Relaxed crystal structures

Ba2CoB6O12 (R-3), relaxed in r2SCAN+U:
{"group": "R-3", "cell": {"a": 7.083, "c": 16.633}, "sites": [["Ba", "6c", 0, 0, 0.2105], ["Co", "3a", 0, 0, 0], ["B", "18f", 0.0551, 0.2238, 0.5888], ["O", "18f", 0.0031, 0.7644, 0.0802], ["O", "18f", 0.0522, 0.2149, 0.4107]]}

BaCo2(PO4)2 (R-3), relaxed in r2SCAN+U:
{"group": "R-3", "cell": {"a": 4.86, "c": 23.265}, "sites": [["Ba", "3a", 0, 0, 0], ["Co", "6c", 0, 0, 0.1703], ["P", "6c", 0, 0, 0.4256], ["O", "6c", 0, 0, 0.3605], ["O", "18f", 0.3217, 0.3576, 0.114]]}

K2Co2(SO4)3 (P21), relaxed in r2SCAN+U:
{"group": "P2_1", "cell": {"a": 9.942, "b": 9.939, "c": 9.949, "beta": 90.07}, "sites": [["K", "2a", 0.0489, 0, 0.1982], ["K", "2a", 0.1836, 0.736, 0.5661], ["K", "2a", 0.3139, 0.3671, 0.0659], ["K", "2a", 0.449, 0.1018, 0.701], ["Co", "2a", 0.0927, 0.1424, 0.8412], ["Co", "2a", 0.1657, 0.3878, 0.414], ["Co", "2a", 0.3363, 0.7155, 0.9145], ["Co", "2a", 0.4058, 0.9586, 0.3431], ["S", "2a", 0.0182, 0.8303, 0.8726], ["S", "2a", 0.1224, 0.072, 0.5307], ["S", "2a", 0.2181, 0.6755, 0.2296], ["S", "2a", 0.2818, 0.4273, 0.7306], ["S", "2a", 0.3769, 0.0317, 0.0298], ["S", "2a", 0.4809, 0.2696, 0.3745], ["O", "2a", 0.0014, 0.4713, 0.0816], ["O", "2a", 0.0067, 0.5016, 0.494], ["O", "2a", 0.0374, 0.2391, 0.0246], ["O", "2a", 0.058, 0.3051, 0.2533], ["O", "2a", 0.078, 0.7225, 0.2519], ["O", "2a", 0.1007, 0.2165, 0.5098], ["O", "2a", 0.1607, 0.8037, 0.8454], ["O", "2a", 0.1699, 0.0471, 0.6703], ["O", "2a", 0.1904, 0.3231, 0.7833], ["O", "2a", 0.2213, 0.0151, 0.4359], ["O", "2a", 0.2409, 0.6519, 0.0858], ["O", "2a", 0.2425, 0.5472, 0.3014], ["O", "2a", 0.2554, 0.4578, 0.5885], ["O", "2a", 0.2566, 0.5509, 0.81], ["O", "2a", 0.2733, 0.0835, 0.9373], ["O", "2a", 0.3119, 0.7755, 0.2861], ["O", "2a", 0.3299, 0.0506, 0.1702], ["O", "2a", 0.3391, 0.2974, 0.344], ["O", "2a", 0.4081, 0.8896, 0.0037], ["O", "2a", 0.4227, 0.381, 0.749], ["O", "2a", 0.4406, 0.7898, 0.7501], ["O", "2a", 0.4641, 0.8635, 0.5247], ["O", "2a", 0.4971, 0.1296, 0.4245], ["O", "2a", 0.4993, 0.6112, 0.9954]]}

BaCo(SO4)2 (R-3), relaxed in r2SCAN+U:
{"group": "R-3", "cell": {"a": 4.903, "c": 21.958}, "sites": [["Co", "3a", 0, 0, 0], ["Ba", "3b", 0, 0, 0.5], ["S", "6c", 0, 0, 0.2568], ["O", "6c", 0, 0, 0.189], ["O", "18f", 0.3714, 0.0536, 0.0562]]}

SrCo(SO4)2 (R-3), relaxed in r2SCAN+U:
{"group": "R-3", "cell": {"a": 4.8, "c": 21.196}, "sites": [["Co", "3a", 0, 0, 0], ["Sr", "3b", 0, 0, 0.5], ["S", "6c", 0, 0, 0.253], ["O", "6c", 0, 0, 0.183], ["O", "18f", 0.371, 0.0415, 0.0591]]}

BaCo(SO4)2 (R-3), relaxed in r2SCAN+U:
{"group": "R-3", "cell": {"a": 4.927, "c": 44.47}, "sites": [["Ba", "3a", 0, 0, 0], ["Ba", "3b", 0, 0, 0.5], ["Co", "6c", 0, 0, 0.0855], ["S", "6c", 0, 0, 0.2108], ["S", "6c", 0, 0, 0.3792], ["O", "6c", 0, 0, 0.1773], ["O", "6c", 0, 0, 0.3457], ["O", "18f", 0.3736, 0.0544, 0.1125], ["O", "18f", 0.64, 0.9265, 0.0558]]}

BaCo(SO4)2 (R-3), relaxed in HSE06:
{"group": "R-3", "cell": {"a": 4.909, "c": 22.314}, "sites": [["Co", "3a", 0, 0, 0], ["Ba", "3b", 0, 0, 0.5], ["S", "6c", 0, 0, 0.2576], ["O", "6c", 0, 0, 0.1911], ["O", "18f", 0.3714, 0.0576, 0.0559]]}

BaCo(SO4)2 (P4/ncc), relaxed in r2SCAN+U:
{"group": "P4/ncc", "origin": 2, "cell": {"a": 8.816, "c": 8.413}, "sites": [["Co", "4b", 0.75, 0.25, 0], ["Ba", "4c", 0.25, 0.25, 0.0598], ["S", "8f", 0.9391, 0.0609, 0.25], ["O", "16g", 0.9228, 0.1832, 0.1269], ["O", "16g", 0.0887, 0.0818, 0.3215]]}
